Relaxed structures: Immm K2PtS2(001) on P3221 SiO2(01-11)

4 cells of K2PtS2(001) on 3 of SiO2(01-11), with [2-10] along [10-1-1]; the film is strained by +1.3% and −3.1% in the plane and +0.7% along its normal. The learned potential PET-MAD placed the film on the substrate, for up to three pairs of terminations. DFT then relaxed up to 6 Å on each side of the interface, with the rest of the substrate held and the rest of the film rigid, and the same atoms of each slab alone.

The interface (40 K, 108 O, 20 Pt, 40 S and 54 Si atoms), relaxed in r2SCAN+rVV10:
262
Lattice="7.311 6.8404 0 -7.311 6.8404 0 0 0 56" pbc="T T F"
O -1.329 5.478 6.67
O 3.545 5.478 6.67
O 1.108 12.318 6.67
O -3.066 3.472 7.469
O 1.808 3.472 7.469
O -0.629 10.313 7.469
Si -2.143 4.816 7.784
Si 2.731 4.816 7.784
Si 0.294 11.656 7.784
O -0.113 1.616 7.934
O -2.55 8.456 7.934
O 2.324 8.456 7.934
Si 1.31 2.265 8.354
Si -1.127 9.106 8.354
Si 3.747 9.106 8.354
O -5.008 7.83 8.482
O -0.134 7.83 8.482
O 4.74 7.83 8.482
O -3.228 5.864 8.573
O 1.646 5.864 8.573
Si -3.504 7.403 8.639
Si 1.37 7.403 8.639
Si 6.244 7.403 8.639
O -0.791 12.705 8.573
O -1.294 4.306 9.142
O 3.58 4.306 9.142
O 1.143 11.146 9.142
O 1.1 2.708 9.915
O -1.337 9.549 9.915
O 3.537 9.549 9.915
O -0.722 0.84 10.585
O -3.159 7.68 10.585
O 1.715 7.68 10.585
Si -1.28 4.703 10.673
Si 3.594 4.703 10.673
Si 1.157 11.543 10.673
O -5.162 5.973 10.957
O -0.288 5.973 10.957
O 4.586 5.973 10.957
Si 0.173 2.236 11.107
Si -2.264 9.077 11.107
Si 2.61 9.077 11.107
O -2.695 5.136 11.308
O 2.179 5.136 11.308
O -0.258 11.976 11.308
O -0.857 3.386 11.536
Si -3.714 6.329 11.527
Si 1.16 6.329 11.527
Si 6.034 6.329 11.527
O -3.294 10.226 11.536
O 1.58 10.226 11.536
O 1.107 1.922 12.362
O -1.33 8.762 12.362
O 3.544 8.762 12.362
O -3.767 6.646 13.103
O 1.107 6.646 13.103
O 5.981 6.646 13.103
Si 1.132 2.183 13.958
Si -1.305 9.024 13.958
Si 3.569 9.024 13.958
O -0.762 5.115 14.106
O 4.112 5.115 14.106
O 1.675 11.955 14.106
O -2.782 3.445 14.278
O 2.092 3.444 14.278
O -0.345 10.285 14.278
Si -4.701 6.402 14.393
Si 0.173 6.402 14.393
Si 5.047 6.402 14.393
O -0.345 2.519 14.508
O -2.782 9.36 14.508
O 2.092 9.36 14.508
O -5.636 7.689 14.681
O -0.762 7.689 14.681
O 4.112 7.689 14.681
Si -1.305 3.78 14.829
Si 3.569 3.78 14.829
Si 1.132 10.621 14.829
O -3.767 6.158 15.684
O 1.107 6.158 15.684
O 5.981 6.158 15.684
O -1.33 4.042 16.424
O 3.544 4.042 16.424
O 1.107 10.882 16.424
Si -3.742 6.419 17.279
Si 1.132 6.419 17.279
Si 6.006 6.419 17.279
O 1.675 2.51 17.428
O -0.762 9.351 17.428
O 4.112 9.351 17.428
O -0.345 0.84 17.6
O -2.782 7.68 17.6
O 2.092 7.68 17.6
Si -2.264 3.797 17.715
Si 2.61 3.797 17.715
Si 0.173 10.638 17.715
O -5.219 6.755 17.83
O -0.345 6.755 17.83
O 4.529 6.755 17.83
O -3.199 5.085 18.002
O 1.675 5.085 18.002
O -0.762 11.925 18.002
Si 1.132 1.176 18.151
Si -1.305 8.016 18.151
Si 3.569 8.016 18.151
O -1.33 3.553 19.006
O 3.544 3.553 19.006
O 1.107 10.393 19.006
O 1.107 1.437 19.746
O -1.33 8.277 19.746
O 3.544 8.277 19.746
Si -1.209 3.93 20.567
Si 3.606 3.878 20.59
O 6.473 6.845 20.558
O -3.317 6.878 20.573
Si 1.172 10.743 20.575
O -0.179 5.171 20.681
O -5.12 5.099 20.778
O 4.609 5.096 20.796
Si 0.117 1.24 21.009
Si -2.249 7.98 21.019
O -2.66 4.333 21.133
O -0.291 11.082 21.112
O 2.168 4.19 21.19
O 1.835 6.817 21.171
Si 2.821 8.079 21.168
O -0.682 2.61 21.321
Si -3.701 5.535 21.41
Si -1.262 12.373 21.395
O -3.136 9.373 21.544
O 1.733 9.423 21.547
Si 1.139 5.397 21.6
O -1.318 7.491 22.213
O -6.396 7.663 22.324
O 3.967 8.146 22.269
O -3.734 5.92 22.948
O 6.055 5.87 22.94
O 0.762 5.314 23.115
Si 1.366 9.68 23.421
O 4.137 4.308 23.535
Si -3.527 9.629 23.493
O 1.627 11.221 23.532
O -0.147 9.261 23.604
O 2.27 2.443 23.709
Si -1.113 7.962 23.768
Si 1.18 1.227 23.883
Si 3.895 8.196 23.93
O 2.32 8.621 24.108
O -2.565 8.566 24.19
Si 5.153 5.443 24.256
Si -4.607 5.451 24.285
O 4.149 6.727 24.468
O -2.477 2.461 24.555
O -5.513 6.786 24.609
O -0.059 1.735 24.721
Si 0.4 5.438 24.729
O -0.606 6.821 24.724
O -0.668 4.255 25.042
Si -1.127 2.771 25.458
O -3.867 4.91 25.506
O -1.41 11.829 25.512
O 1.642 5.626 25.617
K 0.503 12.797 26.973
K 3.855 6.024 27.114
K -3.101 6.74 27.137
S -1.302 2.169 27.496
K 0.547 6.992 27.456
Pt 0.52 3.408 28.578
Pt -3.092 3.455 28.593
S -4.973 8.734 28.654
S -1.266 4.942 28.849
S 2.441 8.774 28.786
S -1.321 8.816 28.893
Pt -3.172 10.254 29.074
Pt 0.566 10.254 29.063
S -4.842 4.849 29.238
S 2.208 4.795 29.345
S -1.304 11.759 29.285
K -6.68 6.844 30.74
K -3.082 6.923 30.736
K 4.114 6.809 30.78
K 0.501 6.943 30.803
K -1.262 3.487 31.691
K 2.391 3.32 31.927
K -1.27 10.229 31.908
K 2.397 10.198 31.878
S 0.559 1.492 33.648
S -3.096 5.306 33.648
S 0.56 5.306 33.648
S 4.215 5.306 33.648
Pt -4.924 6.819 33.648
Pt -1.268 6.819 33.648
Pt 2.387 6.819 33.648
Pt 6.043 6.819 33.648
S -3.096 8.332 33.648
S 0.559 8.332 33.648
S 4.215 8.332 33.648
S 0.559 12.146 33.648
K -1.268 3.399 35.457
K 2.387 3.399 35.457
K -1.268 10.239 35.457
K 2.387 10.239 35.457
K -6.752 6.819 36.525
K -3.096 6.819 36.525
K 0.56 6.819 36.525
K 4.215 6.819 36.525
S -1.268 1.885 38.333
Pt -3.096 3.399 38.333
Pt 0.559 3.399 38.333
S -4.924 4.912 38.333
S -1.269 4.912 38.333
S 2.387 4.912 38.333
S -4.924 8.726 38.333
S -1.268 8.726 38.333
S 2.387 8.726 38.333
Pt -3.096 10.239 38.333
Pt 0.559 10.239 38.333
S -1.269 11.752 38.333
K -6.752 6.819 40.141
K -3.096 6.819 40.141
K 0.559 6.819 40.141
K 4.215 6.819 40.141
K -1.268 3.399 41.209
K 2.387 3.399 41.209
K -1.268 10.239 41.209
K 2.387 10.239 41.209
S 0.559 1.492 43.017
S -3.096 5.306 43.017
S 0.56 5.306 43.017
S 4.215 5.306 43.017
Pt -4.924 6.819 43.017
Pt -1.268 6.819 43.017
Pt 2.387 6.819 43.017
Pt 6.043 6.819 43.017
S -3.096 8.332 43.017
S 0.559 8.332 43.017
S 4.215 8.332 43.017
S 0.559 12.146 43.017
K -1.267 3.399 44.848
K 2.389 3.399 44.848
K -1.267 10.239 44.848
K 2.389 10.239 44.848
K -6.758 6.819 45.849
K -3.102 6.819 45.849
K 0.553 6.82 45.849
K 4.209 6.819 45.849
S -1.273 1.894 47.732
Pt -3.1 3.401 47.74
Pt 0.555 3.401 47.74
S -4.927 4.907 47.736
S -1.272 4.907 47.736
S 2.384 4.907 47.736
S -4.928 8.734 47.732
S -1.273 8.734 47.732
S 2.383 8.734 47.732
Pt -3.1 10.242 47.74
Pt 0.555 10.242 47.74
S -1.272 11.748 47.736
K -6.75 6.825 49.304
K -3.095 6.825 49.304
K 0.561 6.825 49.304
K 4.216 6.825 49.304

The strained slab of Immm K2PtS2(001) alone (40 K, 20 Pt and 40 S atoms), relaxed in r2SCAN+rVV10:
100
Lattice="7.311 6.8404 0 -7.311 6.8404 0 0 0 35.84" pbc="T T F"
K -6.73 6.828 6.968
K -3.074 6.828 6.968
K 0.582 6.828 6.969
K 4.237 6.827 6.969
S -1.246 1.9 8.519
Pt -3.073 3.407 8.501
Pt 0.581 3.407 8.501
S -4.902 4.912 8.517
S -1.246 4.913 8.517
S 2.409 4.912 8.517
S -4.901 8.742 8.518
S -1.246 8.741 8.519
S 2.409 8.742 8.518
Pt -3.073 10.247 8.502
Pt 0.581 10.247 8.501
S -1.246 11.754 8.518
K -6.729 6.826 10.396
K -3.073 6.825 10.395
K 0.58 6.826 10.395
K 4.236 6.827 10.395
K -1.245 3.405 11.383
K 2.41 3.406 11.383
K -1.246 10.247 11.383
K 2.409 10.246 11.382
S 0.581 1.498 13.23
S -3.074 5.312 13.23
S 0.581 5.312 13.23
S 4.237 5.312 13.23
Pt -4.902 6.825 13.23
Pt -1.247 6.825 13.23
Pt 2.409 6.825 13.23
Pt 6.064 6.825 13.23
S -3.075 8.338 13.23
S 0.581 8.338 13.23
S 4.237 8.338 13.23
S 0.581 12.152 13.23
K -1.246 3.405 15.038
K 2.409 3.405 15.038
K -1.247 10.245 15.038
K 2.409 10.245 15.038
K -6.73 6.825 16.106
K -3.074 6.825 16.106
K 0.581 6.825 16.106
K 4.237 6.825 16.106
S -1.247 1.892 17.914
Pt -3.074 3.405 17.915
Pt 0.581 3.405 17.915
S -4.902 4.918 17.914
S -1.247 4.918 17.914
S 2.409 4.918 17.914
S -4.902 8.732 17.914
S -1.247 8.732 17.914
S 2.409 8.732 17.914
Pt -3.074 10.245 17.915
Pt 0.581 10.245 17.915
S -1.247 11.758 17.914
K -6.73 6.825 19.723
K -3.074 6.825 19.723
K 0.581 6.825 19.723
K 4.237 6.825 19.723
K -1.246 3.405 20.791
K 2.409 3.405 20.791
K -1.246 10.245 20.791
K 2.409 10.245 20.791
S 0.581 1.498 22.599
S -3.074 5.312 22.599
S 0.581 5.312 22.599
S 4.237 5.312 22.599
Pt -4.902 6.825 22.599
Pt -1.247 6.825 22.599
Pt 2.409 6.825 22.599
Pt 6.064 6.825 22.599
S -3.075 8.338 22.599
S 0.581 8.338 22.599
S 4.237 8.338 22.599
S 0.581 12.152 22.599
K -1.245 3.405 24.429
K 2.41 3.405 24.429
K -1.245 10.245 24.429
K 2.41 10.245 24.429
K -6.736 6.826 25.431
K -3.081 6.826 25.431
K 0.575 6.826 25.431
K 4.23 6.826 25.431
S -1.251 1.9 27.313
Pt -3.078 3.408 27.322
Pt 0.577 3.408 27.322
S -4.906 4.914 27.317
S -1.25 4.914 27.317
S 2.405 4.914 27.317
S -4.907 8.74 27.313
S -1.251 8.74 27.313
S 2.404 8.74 27.313
Pt -3.078 10.248 27.322
Pt 0.577 10.248 27.322
S -1.25 11.754 27.317
K -6.729 6.831 28.885
K -3.073 6.831 28.885
K 0.582 6.831 28.885
K 4.238 6.831 28.885
